Relaxed surfaces of MgSnBi2 (I-42d)

Miller indices refer to the conventional cell with roughly a = 6.8 Å, c = 13.5 Å. A slab's termination, or an adsorbate's site, needn't be the most stable one. Unless it was free, the lattice is the bulk crystal's, which may come from another functional.

A (112) slab (24 Bi, 12 Mg and 12 Sn atoms), relaxed in r2SCAN+rVV10 with the first 16 atoms held:
48
Lattice="9.4745 0 0 0 16.2746 0 0 0 23.1447" pbc="T T F"
Bi 0.022 2.805 11.118
Bi 4.715 2.779 11.082
Bi 7.128 6.848 11.082
Bi 2.346 6.874 11.118
Bi 0.022 10.942 11.118
Bi 4.715 10.916 11.082
Bi 2.346 15.011 11.118
Bi 7.128 14.985 11.082
Mg 2.369 1.447 12.063
Sn 7.106 1.447 12.063
Mg 0 5.516 12.063
Sn 4.737 5.516 12.063
Mg 2.369 9.584 12.063
Sn 7.106 9.584 12.063
Mg 0 13.653 12.063
Sn 4.737 13.653 12.063
Bi 1.341 7.909 6.739
Bi 1.341 16.047 6.738
Bi 3.357 3.892 7.012
Bi 3.356 12.028 7.013
Sn 1.166 2.342 8.05
Sn 1.165 10.479 8.052
Mg 8.748 6.538 8.215
Bi 6.017 7.635 8.242
Mg 8.749 14.675 8.215
Bi 6.017 15.772 8.243
Mg 5.499 2.401 8.382
Bi 8.167 3.725 8.439
Sn 3.291 6.479 8.4
Mg 5.499 10.538 8.382
Bi 8.166 11.863 8.439
Sn 3.29 14.616 8.4
Bi 1.846 1.841 14.782
Bi 0.01 5.976 14.833
Bi 1.844 9.98 14.781
Bi 0.006 14.114 14.832
Mg 4.345 0.442 14.996
Bi 7.003 1.565 14.97
Bi 4.602 5.709 14.969
Mg 4.343 8.579 14.995
Bi 7.002 9.702 14.97
Bi 4.6 13.847 14.969
Mg 7.143 4.415 15.137
Mg 7.141 12.552 15.138
Sn 2.184 4.446 16.138
Sn 2.181 12.585 16.137
Sn 9.317 0.347 16.374
Sn 9.316 8.484 16.373

A (110) slab (12 Bi, 6 Mg and 6 Sn atoms), relaxed in r2SCAN+rVV10:
24
Lattice="8.1373 0 0 -2.6216 7.7035 0 0 0 26.3481" pbc="T T F"
Bi 4.014 2.844 6.741
Bi -1.406 6.859 7.118
Sn 3.801 0.271 7.84
Mg 6.393 4.029 7.889
Mg 2.976 3.606 9.324
Sn -2.593 7.662 9.649
Bi 0.187 2.883 9.683
Bi 2.845 6.517 9.678
Bi 4.24 2.894 11.848
Mg 4.146 0.006 11.979
Bi -1.183 6.765 12.037
Sn -1.154 3.849 12.086
Sn 2.914 3.849 14.262
Bi 2.885 6.765 14.311
Mg 0.077 0.006 14.369
Bi 0.171 2.894 14.5
Bi 4.256 2.883 16.665
Bi -1.224 6.517 16.67
Sn 1.475 7.662 16.699
Mg -1.092 3.606 17.024
Sn 7.87 0.271 18.508
Mg 2.324 4.029 18.459
Bi 2.663 6.859 19.23
Bi -0.055 2.844 19.607

A (211) slab (16 Bi, 8 Mg and 8 Sn atoms), relaxed in r2SCAN+rVV10 with the first 12 atoms held:
32
Lattice="8.1373 0 0 -0.1363 12.4885 0 0 0 25.811" pbc="T T F"
Mg 6.69 6.229 10.883
Bi 3.98 7.112 11.22
Mg 5.379 1.767 11.613
Bi 2.669 2.632 11.992
Sn 3.932 9.793 12.344
Bi 1.196 10.692 12.737
Sn 2.622 5.331 13.074
Bi 8.022 6.247 13.426
Mg 1.311 0.868 13.805
Bi 6.737 1.751 14.142
Mg 8.001 8.895 14.535
Bi 5.29 9.76 14.914
Bi 2.469 4.306 7.592
Bi 0.763 12.354 8.081
Sn 4.562 2.475 8.251
Mg 3.542 12.194 8.609
Bi 7.596 7.942 8.736
Mg 1.911 6.651 9.265
Sn 1.171 2.454 9.445
Bi 6.675 3.643 9.749
Sn -0.025 10.403 10.105
Bi 5.429 11.53 10.592
Sn 6.675 4.367 15.352
Bi 3.895 5.456 15.71
Sn 5.372 12.468 15.986
Mg 3.163 8.312 16.156
Bi 2.835 1.01 16.31
Mg 1.977 3.664 16.947
Bi 0.65 8.83 17.41
Sn 0.888 11.627 17.403
Bi 7.491 3.709 18.112
Bi 6.934 0.719 18.464

A (116) slab (24 Bi, 12 Mg and 12 Sn atoms), relaxed in r2SCAN+rVV10 with the first 16 atoms held:
48
Lattice="9.4745 0 0 0 15.6764 0 0 0 24.9661" pbc="T T F"
Sn 2.369 2.041 11.229
Mg 7.106 2.041 11.229
Sn 0 9.879 11.229
Mg 4.737 9.879 11.229
Bi 2.346 4.907 11.719
Bi 7.128 4.866 11.738
Bi 0.022 12.745 11.719
Bi 4.715 12.704 11.738
Mg 0 5.585 13.228
Sn 4.737 5.585 13.228
Mg 2.369 13.423 13.228
Sn 7.106 13.423 13.228
Bi 2.391 0.572 13.737
Bi 7.083 0.612 13.718
Bi 9.452 8.41 13.737
Bi 4.76 8.451 13.718
Bi 4.789 6.13 7.338
Bi 7.055 13.968 7.338
Bi 9.406 5.947 7.586
Bi 2.437 13.785 7.586
Sn 1.144 3.455 8.022
Sn 1.225 11.293 8.022
Mg 4.074 3.494 8.074
Mg 7.769 11.333 8.074
Mg 2.502 6.357 9.105
Mg 9.341 14.195 9.105
Sn 6.987 6.23 9.164
Sn 4.856 14.068 9.164
Bi 9.44 1.4 9.702
Bi 2.403 9.238 9.702
Bi 4.786 1.275 9.762
Bi 7.058 9.113 9.762
Sn 0.035 1.033 15.29
Mg 4.72 1.185 15.348
Sn 2.334 8.872 15.29
Mg 7.123 9.024 15.348
Bi 0.339 3.923 15.61
Bi 2.029 11.761 15.61
Bi 4.88 4.154 15.825
Bi 6.963 11.992 15.825
Sn 7.495 5.251 16.578
Sn 4.349 13.089 16.578
Mg 2.481 5.464 16.821
Mg 9.362 13.303 16.821
Bi 8.033 7.725 17.865
Bi 3.811 15.563 17.865
Bi 0.79 0.079 17.962
Bi 1.579 7.917 17.962

A (102) slab (20 Bi, 10 Mg and 10 Sn atoms), relaxed in r2SCAN+rVV10:
40
Lattice="6.6995 0 0 0 18.8316 0 0 0 23.9198" pbc="T T F"
Bi 1.581 14.223 6.815
Bi 1.372 9.397 6.854
Bi 1.808 18.809 7.006
Bi 1.552 4.531 7.122
Mg 2.867 7.108 7.678
Mg 2.819 11.712 7.708
Sn 3.018 16.347 7.929
Sn 3.135 2.298 8.051
Bi 5.195 11.807 9.379
Mg 0.343 14.061 9.44
Bi 5.075 7.105 9.534
Sn 0.178 9.417 9.458
Mg 0.207 18.693 9.481
Sn 0.084 4.76 9.638
Bi 5.237 16.36 9.759
Bi 5.3 2.252 9.89
Sn 3.532 11.782 11.784
Mg 3.381 7.12 11.853
Bi 1.838 4.678 11.96
Bi 1.732 9.469 11.956
Bi 1.754 14.094 11.96
Bi 1.732 18.72 11.964
Mg 3.381 2.237 12.067
Sn 3.532 16.407 12.136
Bi 5.3 7.105 14.03
Bi 5.237 11.829 14.161
Sn 0.084 4.597 14.281
Bi 5.075 2.252 14.386
Mg 0.207 9.495 14.439
Mg 0.343 14.128 14.479
Bi 5.195 16.382 14.541
Sn 0.178 18.771 14.462
Sn 3.135 7.059 15.868
Sn 3.018 11.841 15.991
Mg 2.867 2.248 16.241
Mg 2.819 16.476 16.211
Bi 1.552 4.826 16.798
Bi 1.808 9.379 16.913
Bi 1.581 13.966 17.105
Bi 1.372 18.792 17.066

A (100) slab (16 Bi, 8 Mg and 8 Sn atoms), relaxed in r2SCAN+rVV10 with the first 12 atoms held:
32
Lattice="6.6995 0 0 0 13.2324 0 0 0 27.9226" pbc="T T F"
Mg 0 0 12.286
Mg 3.35 3.308 12.286
Sn 0 6.616 12.286
Sn 3.35 9.924 12.286
Bi 1.675 1.654 13.929
Bi 4.993 4.962 13.961
Bi 1.675 8.27 13.993
Bi 5.056 11.578 13.961
Sn 3.35 0 15.636
Sn 0 3.308 15.636
Mg 3.35 6.616 15.636
Mg 0 9.924 15.636
Bi 4.678 4.016 7.131
Bi 2.481 1.887 7.288
Sn 0.134 3.015 8.924
Sn 3.915 12.998 8.901
Mg 3.854 5.908 9.167
Mg 5.979 10.909 9.508
Bi 5.028 8.286 10.472
Bi 1.605 4.927 10.586
Bi 1.813 11.775 10.586
Bi 5.096 1.63 10.783
Bi 4.954 8.246 17.14
Bi 1.537 5.159 17.336
Bi 1.745 11.544 17.337
Bi 5.021 1.67 17.45
Mg 4.07 4.292 18.414
Mg 6.195 12.524 18.755
Sn 6.135 6.382 19.022
Sn 3.216 9.632 18.999
Bi 0.869 8.504 20.635
Bi 5.371 10.632 20.792
